Relaxed structures: PtW on amorphous ZrO2

The learned potential PET-MAD made the oxide and the electrode by melting and quenching. DFT then relaxed the atoms toward forces of 0.1 eV/Å.

A periodic stack of oxide and electrode (O84Pt40W39Zr42), relaxed in r2SCAN:
205
Lattice="10.5 0 0 0 10.5 0 0 0 26.7152" pbc="T T T"
Zr 3.439 2.52 0.058
O 6.669 5.363 0.129
Zr 1.045 5.915 0.245
Zr 10.032 2.294 0.807
Zr 9.322 9.26 0.768
O 7.931 7.654 0.912
O 0.476 4.154 1.026
Zr 6.79 1.031 1.087
O 0.235 7.68 1.144
O 3.517 0.202 1.22
O 0.223 0.31 1.214
O 5.256 2.632 1.236
O 5.013 7.998 1.423
O 7.984 2.793 1.462
Zr 6.683 4.384 1.932
O 4.757 5.38 1.859
O 7.701 9.885 1.911
O 2.642 2.619 1.966
O 2.052 5.911 2.104
O 2.498 8.54 2.442
Zr 1.875 10.447 2.36
Zr 6.972 7.986 2.695
Zr 3.799 6.958 2.849
O 10.438 2.437 2.889
O 5.855 0.848 3.043
Zr 1.397 4.036 3.016
O 7.518 5.889 2.984
Zr 0.72 7.472 3.179
Zr 4.334 2.353 3.256
O 9.033 7.88 3.415
O 10.455 5.521 3.499
O 0.447 9.521 3.679
O 6.002 3.625 3.79
O 2.754 0.819 3.942
O 5.36 7.379 4.003
O 3.25 3.986 4.06
O 8.452 0.734 4.343
O 2.325 6.925 4.448
Zr 8.892 6.041 4.636
O 7.228 8.994 4.653
Zr 9.766 2.289 4.836
Zr 6.458 0.529 4.973
O 0.995 3.435 4.98
Zr 9.325 9.405 4.966
O 8.652 4.021 5.066
O 4.686 1.766 5.252
O 10.327 7.435 5.488
O 7.087 6.113 5.738
O 4.941 9.719 5.656
Zr 3.279 0.29 5.783
Zr 6.47 4.111 5.768
O 10.394 0.562 5.915
Zr 2.782 3.789 6.088
Zr 5.777 7.806 6.067
O 7.049 2.134 6.187
O 4.646 4.482 6.366
Zr 1.98 7.167 6.414
O 3.956 7.242 6.48
O 2.08 9.282 6.615
O 2.46 1.895 6.717
O 1.803 5.26 7.174
Pt 9.669 3.598 7.365
W 9.996 0.624 7.827
Pt 7.41 9.632 7.8
W 7.684 1.741 8.017
W 1.68 1.933 8.502
Pt 7.177 6.95 8.503
W 1.698 9.266 8.526
Pt 4.896 5.379 8.631
W 9.648 8.591 8.699
Pt 7.385 4.174 8.817
W 1.308 4.441 8.985
Pt 4.032 2.874 9.229
Pt 9.516 5.792 9.198
Pt 3.658 7.817 9.411
Pt 3.526 0.242 9.629
W 9.805 2.785 9.806
W 5.939 8.974 9.906
W 6.125 1.208 9.973
Pt 1.087 7.212 10.055
W 8.558 0.213 10.261
Pt 0.714 0.314 10.321
Pt 3.121 5.06 10.803
W 5.756 6.369 10.804
W 8.192 7.991 10.784
Pt 5.813 3.708 10.983
W 2.155 2.492 11.237
W 8.133 4.921 11.389
Pt 0.35 4.709 11.489
Pt 7.817 2.258 11.92
Pt 4.247 8.264 12.079
Pt 4.335 0.533 12.212
Pt 6.806 10.036 12.2
Pt 9.965 9.469 12.25
W 0.012 1.875 12.441
W 2.079 9.761 12.357
Pt 9.535 6.753 12.629
W 1.803 6.902 12.668
Pt 4.253 3.113 12.976
W 6.832 7.237 13.035
W 4.184 5.812 13.151
W 6.626 4.462 13.454
W 1.933 4.294 13.598
Pt 9.261 3.895 13.743
Pt 2.407 1.384 13.906
Pt 8.576 0.661 13.952
W 6.069 1.447 14.17
Pt 5.573 9.127 14.419
W 3.036 8.349 14.606
W 0.753 9.611 14.633
Pt 8.661 8.617 14.701
W 0.344 6.808 14.89
Pt 8.261 6.038 15.043
Pt 0.15 2.069 15.145
Pt 5.425 6.342 15.326
W 4.974 3.662 15.547
W 2.682 5.859 15.606
W 7.886 2.49 15.852
Pt 4.288 1.019 16.049
W 0.058 4.538 16.039
W 2.455 3.177 16.217
W 6.81 10.292 16.328
W 9.35 0.229 16.526
W 1.8 0.33 16.704
Pt 4.356 8.6 16.863
Pt 1.543 7.995 16.97
Pt 7.042 4.771 17.09
W 9.334 7.804 17.056
W 4.346 5.036 17.611
W 6.016 2.435 17.69
Pt 6.477 7.263 17.666
Pt 0.205 2.192 17.868
Pt 1.669 5.061 18.027
Pt 9.441 5.409 18.1
W 5.278 0.035 18.392
Pt 3.253 2.036 18.446
Pt 0.078 9.662 18.543
W 7.86 9.16 18.616
W 8.202 1.241 18.656
Pt 2.756 9.676 18.812
O 6.692 3.02 19.627
O 4.67 5.351 19.778
Zr 6.634 6.407 20.206
O 5.56 0.234 20.333
O 8.472 5.407 20.268
O 7.308 8.398 20.397
O 8.324 1.357 20.664
O 3.41 2.123 20.695
Zr 4.973 3.445 20.749
Zr 0.101 5.536 20.67
O 1.238 7.178 20.714
O 10.251 3.414 20.929
O 2.027 4.728 20.874
Zr 8.202 3.412 21.114
Zr 3.247 6.47 21.145
Zr 0.828 9.2 21.077
O 3.031 8.724 21.348
Zr 3.777 0.065 21.399
Zr 7.293 10.252 21.439
Zr 1.533 2.651 21.463
O 1.431 0.597 21.631
O 6.594 4.624 21.727
O 5.269 7.069 21.654
O 9.317 9.405 21.656
O 5.8 2.238 22.432
O 4.111 4.388 22.356
O 10.041 5.707 22.579
O 5.512 9.837 22.697
O 8.568 3.172 23.133
O 2.988 6.582 23.122
O 3.384 0.892 23.197
O 0.728 8.616 23.249
O 1.558 3.169 23.405
O 7.78 0.211 23.451
Zr 5.492 7.838 23.552
Zr 6.119 4.04 23.726
O 7.526 7.951 23.716
Zr 9.284 9.221 23.674
Zr 2.995 4.588 24.085
O 10.263 0.511 24.247
Zr 5.256 1.038 24.185
Zr 9.708 4.779 24.282
O 7.702 5.272 24.379
O 3.926 8.805 24.425
O 4.962 5.609 24.506
Zr 2.106 7.837 24.506
Zr 1.786 0.803 24.602
Zr 8.598 1.718 24.636
O 4.325 3.051 24.666
O 1.318 5.772 24.857
O 6.685 2.372 24.977
O 3.744 0.833 25.582
O 9.684 3.124 25.586
O 9.202 8.6 25.62
O 1.87 9.576 25.626
Zr 7.789 6.909 25.747
O 5.781 7.665 25.685
O 9.624 5.94 25.981
O 1.532 2.025 26.175
O 3.146 4.575 26.318
O 5.893 10.477 26.272
O 2.961 7.273 26.405
O 8.604 0.823 26.596
Zr 4.737 6.081 26.613
Zr 4.125 9.342 26.563

A periodic stack of oxide and electrode (O84Pt40W39Zr42), relaxed in r2SCAN:
205
Lattice="10.5 0 0 0 10.5 0 0 0 27.0312" pbc="T T T"
O 8.494 6.863 0.129
O 8.131 9.348 0.306
Zr 2.081 3.239 0.361
Zr 6.855 5.488 0.45
O 2.786 1.334 0.911
Zr 9.311 3.131 0.866
O 5.79 0.916 1.214
O 0.437 2.026 1.172
O 0.386 4.561 1.245
O 3.019 6.918 1.382
O 8.354 1.404 1.697
O 0.123 6.992 1.744
Zr 1.921 8.742 1.663
Zr 8.959 8.264 1.822
O 7.981 4.397 1.86
O 5.484 5.24 1.987
O 3.083 3.706 2.098
O 0.12 9.697 2.101
O 3.246 10.065 2.635
O 7.513 6.955 2.705
Zr 3.38 1.643 2.826
Zr 3.597 5.637 2.886
Zr 6.799 0.899 3.035
O 7.899 9.525 3.004
Zr 10.252 1.056 3.065
Zr 10.425 5.36 3.171
O 9.852 3.1 3.404
O 5.244 2.255 3.481
Zr 6.811 4.946 3.608
O 1.613 1.649 3.716
O 2.169 8.091 3.652
O 1.739 5.439 3.799
O 4.681 7.313 3.877
O 5.638 9.994 3.922
Zr 6.653 8.23 4.112
O 9.994 7.265 4.229
O 8.412 1.146 4.447
O 4.76 4.782 4.465
O 8.802 5.031 4.459
Zr 3.76 9.264 4.514
O 6.917 3.338 4.932
O 0.142 0.212 5.09
O 3.748 0.953 5.06
O 6.807 6.328 5.22
Zr 8.941 3.058 5.364
Zr 1.221 7.525 5.359
Zr 4.859 2.898 5.474
O 7.913 8.587 5.626
O 2.912 3.26 5.721
Zr 1.835 1.251 5.856
O 2.257 9.389 5.877
Zr 8.813 6.569 6.015
O 5.072 8.396 6.05
O 0.4 2.909 6.054
O 0.258 5.781 6.098
O 2.799 6.258 6.071
Zr 4.87 6.336 6.087
Zr 9.039 10.168 6.139
O 10.198 8.367 6.654
Zr 1.598 4.448 6.762
O 5.237 4.342 6.934
O 8.554 4.584 6.924
O 8.595 1.524 7.026
Pt 2.296 9.481 8.045
Pt 2.94 6.799 8.314
Pt 5.05 8.608 8.265
Pt 2.615 1.765 8.534
W 10.225 8.545 8.639
W 8.493 4.988 8.741
W 5.223 4.633 8.836
W 8.754 1.153 8.908
Pt 7.86 9.183 9.018
W 6.732 6.806 9.051
Pt 0.269 3.211 9.235
Pt 0.49 5.987 9.241
W 0.632 0.394 9.601
W 2.714 4.366 9.626
W 4.705 2.31 9.936
Pt 7.32 3.055 9.944
W 3.857 9.989 10.095
Pt 6.462 0.504 10.28
W 4.278 6.899 10.505
W 1.631 8.282 10.463
Pt 8.935 7.051 10.696
W 6.184 8.55 11.143
Pt 6.627 5.404 11.183
Pt 2.447 2.283 11.295
W 10.174 4.638 11.343
W 9.561 9.618 11.282
Pt 9.635 2.044 11.393
Pt 2.002 5.969 11.65
W 4.232 4.398 11.75
Pt 1.648 10.402 12.157
Pt 6.062 2.55 12.271
W 4.411 0.436 12.404
W 3.422 8.414 12.569
Pt 7.636 0.357 12.681
W 0.381 7.854 12.751
Pt 8.468 5.373 13.135
Pt 5.505 6.79 13.159
Pt 8.219 8.21 13.271
W 8.452 2.866 13.565
Pt 0.8 2.481 13.686
Pt 0.571 5.2 13.723
W 10.034 0.175 13.785
Pt 3.617 2.569 13.791
W 5.736 9.35 13.81
W 3.147 5.608 13.985
W 5.7 4.364 14.093
Pt 1.653 9.197 14.588
W 6.336 1.811 14.904
Pt 7.213 6.14 15.307
Pt 3.988 7.786 15.323
Pt 7.886 10.222 15.303
Pt 4.201 0.006 15.618
W 9.545 7.871 15.605
W 1.783 1.221 15.703
W 9.587 4.856 15.774
Pt 1.39 6.724 15.815
W 9.308 2.239 15.895
W 1.782 3.994 15.934
Pt 4.291 5.111 16.306
W 4.262 2.566 16.413
W 6.875 3.755 16.434
W 6.498 8.33 16.454
W 10.292 10.186 16.614
W 2.269 9.157 17.129
Pt 6.263 0.551 17.447
W 8.582 6.478 17.617
W 0.832 2.26 17.781
Pt 5.936 6.294 17.988
Pt 3.323 0.931 18.147
W 0.749 5.226 18.054
Pt 3.077 6.755 18.064
W 4.586 9.013 18.11
W 8.27 9.022 18.121
Pt 8.965 3.685 18.204
Pt 0.324 7.778 18.213
Pt 8.819 1.057 18.333
Pt 3.002 3.693 18.422
Pt 5.796 3.03 18.546
Pt 0.937 10.408 19.032
O 1.122 4.945 19.983
O 8.026 8.671 20.038
O 4.647 9.034 19.996
O 6.066 2.711 20.684
O 8.868 3.665 20.73
Zr 10.211 8.301 20.731
Zr 2.892 6.173 20.764
O 3.788 4.416 20.93
O 1.767 7.995 21.23
Zr 6.282 8.644 21.269
Zr 2.912 9.688 21.429
Zr 4.256 2.681 21.635
Zr 0.018 4.447 21.592
O 9.807 6.483 21.618
O 10.02 10.071 21.575
O 2.763 1.253 21.777
O 4.541 7.041 21.793
Zr 7.412 3.219 22.081
O 7.193 7.1 22.247
O 4.694 9.835 22.307
O 7.177 10.054 22.392
O 1.798 5.489 22.483
O 0.646 2.966 22.848
O 5.625 1.987 23.121
O 6.189 4.473 23.135
O 8.426 1.958 23.293
O 9.059 4.494 23.297
O 1.904 9.792 23.288
Zr 9.046 10.478 23.253
Zr 5.546 6.442 23.441
O 3.358 3.259 23.539
Zr 8.89 6.54 23.462
Zr 1.965 1.439 23.704
O 9.64 8.47 23.8
Zr 5.71 10.482 23.991
Zr 2.287 4.958 24.336
O 5.626 8.322 24.252
O 0.088 0.881 24.388
Zr 9.784 2.964 24.616
O 2.725 7.263 24.582
Zr 1.076 8.354 24.587
O 3.644 0.632 24.741
O 0.247 6.312 24.669
Zr 5.186 3.315 24.841
O 4.306 5.392 24.816
O 7.37 6.532 24.775
O 7.707 10.104 24.892
O 1.297 3.158 25.307
O 5.957 1.539 25.589
Zr 7.06 8.251 25.876
O 8.766 2.018 26.195
O 6.474 4.144 26.194
O 9.495 4.405 26.185
O 3.811 2.9 26.31
O 5.695 9.753 26.25
O 2.136 5.42 26.461
Zr 3.608 7.147 26.456
O 0.861 8.123 26.577
Zr 4.217 0.625 26.689
Zr 7.388 0.684 26.834
Zr 0.084 6.089 26.824
O 5.613 7.066 26.867
O 3.216 9.123 27.004

A periodic stack of oxide and electrode (O84Pt40W39Zr42), relaxed in r2SCAN:
205
Lattice="10.5 0 0 0 10.5 0 0 0 26.4685" pbc="T T T"
Zr 4.424 0.649 0.027
Zr 7.358 9.371 0.021
O 2.808 2.171 0.125
Zr 3.611 4.198 0.15
O 5.373 5.412 0.072
Zr 7.547 2.068 0.171
O 9.43 3.136 0.249
O 1.375 8.218 0.534
O 8.689 0.432 0.66
O 0.72 0.709 0.683
O 9.317 8.63 0.872
O 6.218 0.345 1.079
O 2.602 5.741 1.063
O 7.677 5.982 1.176
O 3.206 10.119 1.203
O 10.462 5.758 1.606
Zr 5.672 6.667 1.642
O 1.234 3.311 1.769
O 6.848 8.398 1.866
O 7.421 3.015 1.991
Zr 2.26 1.473 2.141
O 4.28 8 2.078
Zr 9.631 3.73 2.219
O 3.966 3.916 2.279
Zr 2.271 8.521 2.316
Zr 9.871 10.32 2.325
O 4.312 1.357 2.367
Zr 9.002 7.045 2.373
Zr 5.298 9.841 2.819
Zr 2.157 4.87 2.945
Zr 5.653 2.726 3.007
O 1.344 10.346 3.01
O 9.939 1.869 3.118
O 0.023 8.339 3.129
O 8.652 5.114 3.344
O 5.892 5.93 3.44
O 2.206 6.824 3.587
O 6.364 0.865 3.754
O 3.599 9.683 3.908
O 8.84 10.062 4.013
O 0.393 4.267 4.103
O 2.241 1.997 4.236
O 8.585 7.277 4.481
O 6.136 8.864 4.57
O 5.472 3.227 4.893
O 2.921 4.777 4.896
Zr 0.177 2.316 5.065
Zr 6.319 6.869 5.078
Zr 9.294 5.333 5.229
Zr 2.459 0.048 5.274
Zr 10.107 8.736 5.269
Zr 7.312 10.338 5.317
O 0.395 0.347 5.564
Zr 2.604 6.723 5.649
O 1.738 8.626 5.58
O 8.963 3.292 5.662
O 4.507 6.974 5.818
Zr 3.562 3.187 6.009
O 7.387 5.388 6.017
O 0.132 6.668 6.141
O 3.748 1.165 6.343
O 7.013 1.354 6.492
O 8.577 9.205 6.464
O 1.468 2.917 6.572
Zr 6.994 3.305 6.553
O 5.091 3.819 7.251
W 0.452 6.77 8.218
Pt 2.78 5.47 8.28
Pt 2.762 8.226 8.357
Pt 3.63 1.509 8.547
W 1.629 3.189 8.525
Pt 9.512 9.113 8.63
Pt 1.324 10.459 8.578
Pt 9.77 1.614 8.886
Pt 9.661 4.412 8.949
Pt 5.029 9.814 8.9
Pt 4.92 6.676 9.05
Pt 7.405 2.756 9.185
W 4.832 3.92 9.206
Pt 7.163 5.359 9.295
Pt 7.079 8.063 9.413
W 7.446 0.183 9.568
W 9.282 6.776 9.987
W 0.878 8.413 10.394
W 1.332 5.517 10.483
W 2.895 0.012 10.63
W 5.399 1.517 10.638
W 0.485 2.995 10.805
W 3.701 8.013 10.79
W 3.102 2.815 10.895
Pt 0.091 0.52 11.342
Pt 8.69 9.187 11.361
W 5.754 9.429 11.432
W 6.462 3.951 11.502
Pt 8.071 1.78 11.644
Pt 3.988 5.202 11.553
Pt 9.001 4.384 11.891
Pt 7.325 6.635 11.956
Pt 10.251 6.728 12.39
Pt 2.321 7.076 12.735
W 2.136 1.479 13.033
W 1.433 4.522 13
W 0.975 9.299 12.984
Pt 4.693 2.832 13.147
Pt 4.992 7.395 13.173
Pt 3.624 9.706 13.177
W 6.09 0.64 13.37
W 10.222 2.409 13.451
W 7.302 8.649 13.626
W 8.802 0.241 13.713
W 6.24 5.213 13.947
W 7.602 2.975 14.1
W 8.907 5.557 14.376
Pt 3.735 5.468 14.639
Pt 9.791 8.193 14.58
W 2.549 3.169 14.962
W 0.84 0.135 15.173
Pt 1.149 6.211 15.195
W 3.802 0.857 15.268
W 2.907 8.303 15.321
W 5.339 9.229 15.41
Pt 0.129 3.806 15.621
Pt 5.159 3.167 15.772
Pt 7.286 7.297 15.786
Pt 6.842 1.003 15.869
W 9.332 1.696 16.16
Pt 7.299 4.709 16.406
W 8.661 9.599 16.37
W 9.546 6.05 16.893
Pt 0.729 8.165 16.941
W 4.73 5.491 17.048
Pt 2.028 1.881 17.186
W 2.635 9.889 17.42
W 4.914 0.982 17.713
Pt 4.489 7.949 17.681
W 2.303 6.218 17.772
Pt 0.052 0.157 17.952
Pt 9.128 3.56 18.006
W 6.591 9.352 18.024
W 6.568 3.117 18.246
Pt 1.127 4.108 18.233
W 3.78 3.568 18.27
Pt 8.021 0.994 18.442
Pt 6.785 6.64 18.376
Pt 9.061 8.289 18.516
O 2.449 9.579 19.45
O 4.472 1.065 19.698
O 2.316 6.466 19.741
O 6.672 3.49 20.09
O 4.042 3.894 20.123
Zr 4.396 5.975 20.086
O 6.465 9.425 20.1
Zr 4.343 9.502 20.221
O 10.273 8.021 20.47
Zr 0.671 9.873 20.475
Zr 10.484 2.941 20.747
O 9.393 4.757 20.666
Zr 0.505 6.098 20.775
Zr 8.085 8.463 21.017
O 6.356 6.129 21.096
Zr 5.195 2.284 21.16
O 4.441 7.747 21.17
O 1.009 1.261 21.381
O 1.236 4.166 21.66
Zr 7.674 4.785 21.787
O 9.101 10.039 21.831
O 4.204 0.002 22.059
O 8.842 6.803 22.144
O 1.82 9.409 22.084
O 8.968 2.608 22.173
O 3.923 5.522 22.339
O 6.47 1.131 22.541
O 3.758 2.577 22.476
O 1.347 6.55 22.497
O 6.176 3.657 22.554
O 6.818 8.522 22.822
Zr 5.354 6.819 22.884
Zr 2.443 0.909 22.975
Zr 8.537 0.95 23.245
Zr 2.415 4.59 23.401
Zr 2.133 8.089 23.639
Zr 5.507 9.98 23.636
O 7.077 5.825 23.675
O 4.21 8.269 23.714
O 1.644 2.532 23.932
Zr 8.72 7.456 24.085
Zr 5.505 2.706 24.204
O 4.229 0.996 24.438
O 4.064 4.06 24.618
O 1.822 10.069 24.565
O 10.012 1.155 24.705
O 0.277 7.908 24.676
O 8.746 9.438 24.71
O 2.469 6.372 24.751
O 7.037 0.857 24.888
O 7.306 3.464 25.072
O 9.397 5.889 25.285
O 7.225 7.492 25.53
O 1.482 4.358 25.606
O 5.416 9.484 25.631
Zr 0.083 9.764 25.713
Zr 0.769 2.453 25.833
Zr 7.422 5.376 25.757
Zr 0.911 6.332 26.186
O 5.374 2.557 26.422

A periodic stack of oxide and electrode (O84Pt40W39Zr42), relaxed in r2SCAN:
205
Lattice="10.5 0 0 0 10.5 0 0 0 26.3946" pbc="T T T"
O 7.713 0.147 0.143
O 5.713 3.945 0.102
O 1.833 6.101 0.193
Zr 7.368 5.399 0.264
Zr 6.704 2.008 0.358
O 8.273 3.352 0.424
Zr 3.965 6.08 0.581
O 8.091 7.397 0.941
O 10.058 1.443 1.024
O 2.299 0.249 1.335
O 3.586 8.031 1.323
O 9.991 9.274 1.265
O 5.119 1.408 1.457
O 0.022 3.937 1.515
O 3.147 4.384 1.715
O 10.484 6.776 1.921
O 5.957 9.193 1.958
O 7.581 4.901 2.23
Zr 1.336 5.255 2.274
O 5.181 6.185 2.275
O 7.505 1.796 2.371
Zr 0.689 0.518 2.478
Zr 3.927 2.574 2.534
Zr 8.865 3.265 2.616
Zr 9.075 8.065 2.76
Zr 6.357 0.297 3.185
Zr 4.63 7.899 3.175
O 2.035 2.047 3.263
O 2.391 6.713 3.353
O 5.301 3.593 3.571
O 7.286 7.3 3.576
O 0.412 9.384 3.703
O 9.953 1.811 3.777
O 8.223 9.761 3.834
O 4.662 1.181 3.97
Zr 6.457 5.344 4.016
O 0.496 4.536 4.084
O 8.257 4.134 4.474
O 9.869 7.106 4.612
Zr 1.413 7.8 4.616
O 5.696 9.248 4.574
O 3.108 8.927 4.658
O 4.813 6.648 4.89
O 7.106 1.35 5.147
Zr 1.245 2.779 5.058
Zr 9.167 0.552 5.374
Zr 5.337 2.467 5.502
O 3.115 3.613 5.502
Zr 7.41 8.206 5.459
Zr 9.443 5.312 5.618
O 5.662 4.465 5.836
O 7.583 6.225 5.842
O 0.608 1.048 5.882
Zr 4.308 9.461 6.166
Zr 3.916 5.345 6.327
O 1.974 6.612 6.288
O 8.822 9.327 6.352
O 4.332 0.9 6.532
O 0.019 3.721 6.482
O 5.976 8.501 6.925
Pt 7.706 2.251 7.116
Pt 1.593 1.069 8.056
Pt 2.678 3.495 8.236
W 1.421 6.888 8.196
Pt 6.654 5.939 8.317
W 10.397 3.195 8.376
W 4.213 1.077 8.544
Pt 9.454 5.942 8.532
Pt 8.73 8.622 8.541
Pt 5.418 3.369 8.565
W 6.092 8.896 8.849
Pt 9.509 0.799 8.865
Pt 3.525 8.854 8.935
Pt 0.852 9.224 8.928
W 6.831 0.829 9.116
W 8.003 3.789 9.174
Pt 3.696 5.902 9.158
W 1.081 5.065 9.885
W 2.445 0.495 10.543
W 7.313 7.318 10.549
W 3.616 3.249 10.668
Pt 5.846 5.052 10.785
W 9.943 7.668 10.821
W 2.097 7.62 10.857
W 4.986 10.32 11.008
Pt 8.883 2.204 11.126
Pt 6.084 2.299 11.074
Pt 1.04 2.633 11.146
W 7.854 9.866 11.092
W 10.385 10.31 11.147
Pt 8.843 5.102 11.228
W 4.751 7.592 11.183
W 3.367 5.498 12.19
Pt 0.768 5.709 12.42
W 3.626 1.538 12.649
Pt 3.184 9.295 12.737
W 7.537 3.484 13
W 6.718 6.097 13.029
W 6.021 8.939 13.046
Pt 8.541 8.106 13.207
Pt 0.713 8.312 13.166
Pt 4.998 3.781 13.312
Pt 8.984 0.443 13.4
W 1.199 0.588 13.42
Pt 6.156 1.094 13.436
W 10.118 3.031 13.395
Pt 2.138 3.577 13.709
Pt 9.144 5.516 13.946
W 4.11 7.231 14.194
W 1.797 6.322 14.804
Pt 7.979 2.287 15.245
W 2.036 9.337 15.231
Pt 4.622 9.904 15.175
W 6.576 7.494 15.307
W 6.67 4.862 15.41
Pt 7.314 10.028 15.432
Pt 2.853 1.435 15.499
W 9.961 9.424 15.476
W 0.061 1.491 15.641
Pt 3.954 4.803 15.571
W 5.37 2.369 15.752
W 9.389 4.245 16.196
Pt 9.036 6.987 16.184
Pt 1.478 3.83 16.34
W 3.964 7.614 16.798
Pt 1.25 7.724 17.209
W 5.563 0.322 17.505
Pt 8.35 0.569 17.61
Pt 5.486 5.75 17.681
Pt 6.541 8.335 17.683
W 7.16 3.02 17.784
Pt 3.119 9.865 17.772
W 0.432 10.194 17.831
Pt 4.374 3.24 17.866
W 1.959 1.748 17.975
W 7.959 5.466 18.036
Pt 2.844 5.663 18.012
W 9.953 2.588 18.131
Pt 0.14 5.449 18.109
O 5.514 0.144 19.661
O 10.312 9.881 19.677
O 7.049 2.425 19.807
O 2.293 1.908 19.85
O 10.287 2.896 20.028
O 7.683 5.777 20.01
Zr 7.475 0.38 20.153
O 5.055 7.95 20.393
O 4.704 4.258 20.592
O 2.547 7.819 20.555
Zr 0.627 8.254 20.565
O 10.249 6.524 20.737
Zr 3.878 9.66 20.665
Zr 0.535 1.047 20.825
Zr 6.736 4.082 20.79
O 2.209 4.677 20.921
Zr 3.711 6.188 20.884
Zr 0.204 4.636 21.036
Zr 6.904 7.338 20.959
O 7.93 9.027 21.033
Zr 3.396 2.873 21.327
O 1.899 10.007 21.425
O 9.051 1.101 21.475
O 4.117 1.048 21.994
O 8.552 4.093 21.956
O 5.532 6.227 22.184
O 1.447 2.179 22.308
O 6.805 0.335 22.506
O 10.48 8.841 22.535
O 6.207 3.136 22.552
O 8.111 7.039 22.725
O 2.964 6.68 22.836
O 4.229 8.983 22.789
O 0.386 4.929 23.043
Zr 8.053 2.072 23.102
Zr 8.42 9.191 23.135
O 3.392 3.709 23.205
Zr 8.872 5.362 23.648
Zr 1.92 8.7 23.552
Zr 5.107 0.231 23.749
Zr 4.946 7.265 23.953
O 8.947 0.411 24.075
O 6.486 8.769 24.13
Zr 2.252 2.017 24.166
O 9.173 3.243 24.317
Zr 2.009 5.499 24.311
O 2.767 10.451 24.33
Zr 5.285 3.7 24.355
O 0.737 7.063 24.373
O 7.01 5.034 24.503
O 6.659 1.923 24.707
O 4.221 1.951 24.8
O 4.096 5.409 24.942
O 3.29 7.864 25.037
O 0.589 1.401 25.166
O 8.909 8.579 25.195
O 1.598 3.702 25.254
O 1.048 9.155 25.618
O 9.338 5.614 25.709
O 5.02 9.945 25.767
Zr 9.804 10.441 25.907
Zr 10.267 3.111 26.02
O 5.785 6.952 26.038
Zr 10.4 7.398 26.297
Zr 6.836 8.827 26.337
Zr 3.125 9.544 26.381
